Relaxed point defects in ZrCu2As2 (P-3m1)

Each is one defect in a periodic cell, named by the atoms that it adds and removes. Nearby atoms may have rearranged, and its site needn't be the most stable one. Unless it was free, the lattice is the bulk crystal's, which may come from another functional.

One interstitial H atom (As6Cu6HZr3), relaxed in r2SCAN with the lattice free:
16
Lattice="0 -0.0001 6.4816 5.8992 3.4059 0.0001 -5.8992 3.4059 0" pbc="T T T"
H 1.967 1.155 0.243
As -0.095 2.345 1.581
As 4.028 2.345 1.581
As 1.967 5.586 1.581
Cu 1.967 1.154 2.087
Cu -1.966 1.154 2.453
Cu 0 4.56 2.453
Cu -0.058 2.323 4.106
Cu 3.991 2.323 4.106
Cu 1.967 5.628 4.106
As 1.967 1.154 4.479
As -1.966 1.154 4.932
As 0 4.56 4.932
Zr 0.139 0.099 6.413
Zr 1.967 3.265 6.413
Zr -2.105 3.505 6.413
